Relaxed structures: CuAu(101) on W2C(111) (ζ-Fe2N structure)

The metal film is strained to fit the substrate, and the learned potential PET-MAD placed it. DFT then relaxed the substrate's upper half and the film's two nearest planes, with the rest of the film rigid.

The strained film alone (44 Au and 44 Cu atoms), relaxed in r2SCAN+rVV10:
88
Lattice="-10.1765 6.9967 0 -10.8613 -6.9967 0 0 0 27.651" pbc="T T F"
Au -10.706 -6.093 15.473
Cu -8.747 -4.231 15.542
Cu -14.424 -2.957 15.546
Cu -17.25 -2.318 15.545
Au -6.708 -2.278 15.468
Au -9.534 -1.622 15.479
Au -12.376 -1.014 15.476
Cu -1.888 -1.046 15.543
Au -15.204 -0.348 15.475
Au -18.049 0.279 15.474
Cu -10.424 0.845 15.546
Au -2.687 1.543 15.479
Cu -16.059 2.145 15.548
Au -5.523 2.188 15.481
Au -8.365 2.819 15.483
Au -11.2 3.466 15.493
Au -14.045 4.094 15.489
Cu -11.55 -3.601 15.55
Cu -4.751 -0.419 15.554
Cu -7.549 0.216 15.554
Cu -13.237 1.485 15.551
Cu -9.212 5.314 15.56
Cu -10.874 -0.865 17.648
Cu -12.036 -5.323 17.654
Au -7.208 -4.046 17.688
Au -10.038 -3.399 17.696
Au -12.876 -2.773 17.682
Au -15.713 -2.13 17.69
Cu -5.199 -2.141 17.661
Au -18.545 -1.489 17.696
Cu -8.026 -1.502 17.653
Cu -13.701 -0.233 17.654
Au -3.191 -0.228 17.688
Cu -16.54 0.408 17.653
Au -6.02 0.416 17.693
Cu -19.392 1.038 17.652
Au -8.866 1.043 17.692
Au -11.702 1.687 17.691
Au -14.54 2.317 17.694
Cu -4.015 2.314 17.656
Cu -6.857 2.951 17.657
Cu -9.684 3.584 17.66
Cu -12.536 4.223 17.662
Au -10.53 6.125 17.689
Au -10.534 -5.207 19.839
Au -13.371 -4.571 19.839
Cu -8.528 -3.299 19.839
Cu -11.365 -2.663 19.839
Cu -14.203 -2.027 19.839
Au -3.684 -2.027 19.839
Cu -17.041 -1.391 19.839
Au -6.522 -1.391 19.839
Cu -19.878 -0.755 19.839
Au -9.359 -0.755 19.839
Au -12.197 -0.119 19.839
Cu -1.678 -0.119 19.839
Au -15.035 0.517 19.839
Cu -4.516 0.517 19.839
Au -17.872 1.153 19.839
Cu -7.353 1.153 19.839
Cu -10.191 1.789 19.839
Cu -13.029 2.425 19.839
Cu -15.867 3.061 19.839
Au -5.348 3.061 19.839
Au -8.185 3.697 19.839
Au -11.023 4.333 19.839
Cu -8.99 -5.051 22.055
Cu -11.827 -4.415 22.055
Cu -14.665 -3.779 22.055
Au -6.984 -3.143 22.055
Au -9.821 -2.507 22.055
Au -12.659 -1.871 22.055
Au -15.497 -1.235 22.055
Cu -4.978 -1.235 22.055
Au -18.334 -0.598 22.055
Cu -7.815 -0.598 22.055
Cu -10.653 0.038 22.055
Au -0.134 0.037 22.055
Cu -13.491 0.674 22.055
Au -2.972 0.674 22.055
Cu -16.328 1.31 22.055
Au -5.809 1.31 22.055
Au -8.647 1.946 22.055
Au -11.485 2.582 22.055
Au -14.322 3.218 22.055
Cu -6.641 3.854 22.055
Cu -9.479 4.49 22.055
Cu -12.317 5.126 22.055

The substrate's slab alone (36 C and 72 W atoms), relaxed in r2SCAN+rVV10:
108
Lattice="-10.1765 6.9967 0 -10.8613 -6.9967 0 0 0 27.651" pbc="T T F"
C -17.311 -2.426 5.5
C -10.298 -2.426 5.5
C -13.462 4.571 5.5
W -17.538 -0.291 5.623
W -10.526 -0.291 5.623
W -3.513 -0.291 5.623
C -18.834 1.266 5.622
C -11.822 1.266 5.622
C -4.809 1.266 5.622
W -15.232 -2.286 5.773
W -8.219 -2.286 5.773
W -11.383 4.711 5.773
W -12.291 -2.539 6.158
W -5.278 -2.539 6.158
W -8.442 4.457 6.158
C -12.141 -4.617 6.342
C -13.76 -0.995 6.308
C -6.747 -0.995 6.308
C -15.304 2.38 6.342
C -8.292 2.38 6.342
C -9.911 6.001 6.308
W -10.042 -4.396 6.373
W -13.206 2.601 6.373
W -6.193 2.601 6.373
W -14.212 -4.628 6.717
W -7.199 -4.628 6.717
W -10.363 2.369 6.717
W -15.243 0.372 6.924
W -8.231 0.372 6.924
W -1.218 0.372 6.924
W -19.361 0.063 7.44
W -12.348 0.063 7.44
W -5.336 0.063 7.44
W -17.068 -1.857 7.73
W -10.055 -1.857 7.73
W -3.042 -1.857 7.73
W -14.243 -2.066 8.267
W -7.23 -2.066 8.267
W -10.394 4.931 8.267
W -12.014 -3.974 8.517
W -15.178 3.022 8.517
W -8.165 3.022 8.517
C -14.095 -4.141 8.732
C -7.083 -4.141 8.732
C -15.679 -0.592 8.719
C -8.666 -0.592 8.719
C -1.654 -0.592 8.719
C -10.246 2.855 8.732
W -9.164 -4.27 8.983
W -12.328 2.727 8.983
W -5.315 2.727 8.983
W -17.092 0.824 9.302
W -10.08 0.824 9.302
W -3.067 0.824 9.302
C -10.584 -2.795 9.532
C -19.178 0.703 9.532
C -12.166 0.703 9.532
C -5.153 0.703 9.532
C -13.748 4.201 9.532
C -6.735 4.201 9.532
W -11.091 -6.431 9.735
W -14.255 0.566 9.735
W -7.242 0.566 9.735
W -12.039 -1.367 10.057
W -5.026 -1.367 10.057
W -8.19 5.63 10.057
W -16.11 -1.698 10.501
W -9.097 -1.698 10.501
W -12.261 5.298 10.501
W -13.904 -3.448 10.735
W -6.891 -3.447 10.735
W -10.055 3.549 10.735
W -11.123 -3.797 11.274
W -14.287 3.199 11.274
W -7.274 3.199 11.274
W -19.023 1.277 11.575
W -12.01 1.277 11.575
W -4.997 1.277 11.575
C -10.945 -5.906 11.739
C -14.109 1.09 11.739
C -7.096 1.09 11.739
W -16.236 0.985 11.977
W -9.224 0.985 11.977
W -2.211 0.985 11.977
W -13.946 -0.987 12.227
W -6.933 -0.986 12.227
W -10.097 6.01 12.227
W -18.163 -1.239 12.555
W -11.15 -1.239 12.555
W -4.137 -1.239 12.555
C -16.052 -0.969 12.637
C -9.039 -0.969 12.637
C -2.026 -0.969 12.637
C -7.458 -4.595 12.689
C -10.622 2.402 12.689
C -3.609 2.401 12.689
W -15.902 -3.049 12.846
W -8.889 -3.049 12.846
W -12.053 3.948 12.846
W -12.993 -3.306 13.254
W -5.98 -3.306 13.254
W -9.144 3.691 13.254
C -10.898 -3.097 13.54
C -14.062 3.9 13.54
C -7.05 3.9 13.54
W -10.783 -5.099 13.555
W -13.947 1.897 13.555
W -6.934 1.897 13.555

The strained film alone (44 Au and 44 Cu atoms), relaxed in r2SCAN+rVV10:
88
Lattice="-10.1765 6.9967 0 -10.8613 -6.9967 0 0 0 27.651" pbc="T T F"
Au -10.122 -6.009 15.852
Au -12.959 -5.373 15.852
Cu -8.148 -4.155 15.918
Cu -10.986 -3.519 15.918
Cu -13.823 -2.883 15.918
Cu -16.661 -2.247 15.918
Au -6.11 -2.193 15.852
Au -8.947 -1.557 15.852
Au -11.785 -0.921 15.852
Au -14.623 -0.285 15.852
Cu -4.136 -0.339 15.918
Cu -6.974 0.297 15.918
Au -17.46 0.351 15.852
Cu -9.811 0.933 15.918
Cu -12.649 1.569 15.918
Cu -15.487 2.206 15.918
Au -4.936 2.259 15.852
Au -7.773 2.896 15.852
Au -10.611 3.532 15.852
Au -13.449 4.168 15.852
Cu -8.637 5.386 15.918
Cu -11.475 6.022 15.918
Cu -11.457 -5.261 18.026
Cu -14.295 -4.625 18.026
Cu -4.608 -2.081 18.026
Cu -7.445 -1.445 18.026
Cu -10.283 -0.809 18.026
Cu -13.121 -0.173 18.026
Cu -15.958 0.463 18.026
Cu -18.796 1.099 18.026
Cu -6.271 3.008 18.026
Cu -9.109 3.644 18.026
Cu -11.946 4.28 18.026
Au -6.62 -3.987 18.067
Au -9.458 -3.351 18.067
Au -12.295 -2.715 18.067
Au -15.133 -2.079 18.067
Au -17.971 -1.443 18.067
Au -2.608 -0.171 18.067
Au -5.446 0.465 18.067
Au -8.283 1.101 18.067
Au -11.121 1.737 18.067
Au -13.959 2.373 18.067
Au -9.947 6.189 18.067
Au -9.966 -5.23 20.212
Au -12.804 -4.594 20.212
Cu -7.961 -3.322 20.212
Cu -10.798 -2.686 20.212
Cu -13.636 -2.05 20.212
Cu -16.474 -1.414 20.212
Au -5.955 -1.414 20.212
Cu -19.311 -0.778 20.212
Au -8.792 -0.778 20.212
Au -11.63 -0.142 20.212
Cu -1.111 -0.142 20.212
Au -14.468 0.494 20.212
Cu -3.949 0.494 20.212
Au -17.305 1.13 20.212
Cu -6.786 1.13 20.212
Cu -9.624 1.766 20.212
Cu -12.462 2.402 20.212
Cu -15.299 3.038 20.212
Au -4.78 3.038 20.212
Au -7.618 3.674 20.212
Au -10.456 4.311 20.212
Au -13.293 4.947 20.212
Cu -8.422 -5.074 22.428
Cu -11.26 -4.438 22.428
Cu -14.098 -3.802 22.428
Au -6.417 -3.166 22.428
Au -9.254 -2.53 22.428
Au -12.092 -1.894 22.428
Au -14.93 -1.258 22.428
Cu -4.411 -1.258 22.428
Au -17.767 -0.622 22.428
Cu -7.248 -0.621 22.428
Au -20.605 0.014 22.428
Cu -10.086 0.015 22.428
Cu -12.924 0.651 22.428
Au -2.405 0.651 22.428
Cu -15.761 1.287 22.428
Au -5.242 1.287 22.428
Au -8.08 1.923 22.428
Au -10.918 2.559 22.428
Au -13.755 3.195 22.428
Cu -6.074 3.831 22.428
Cu -8.912 4.467 22.428
Cu -11.749 5.103 22.428
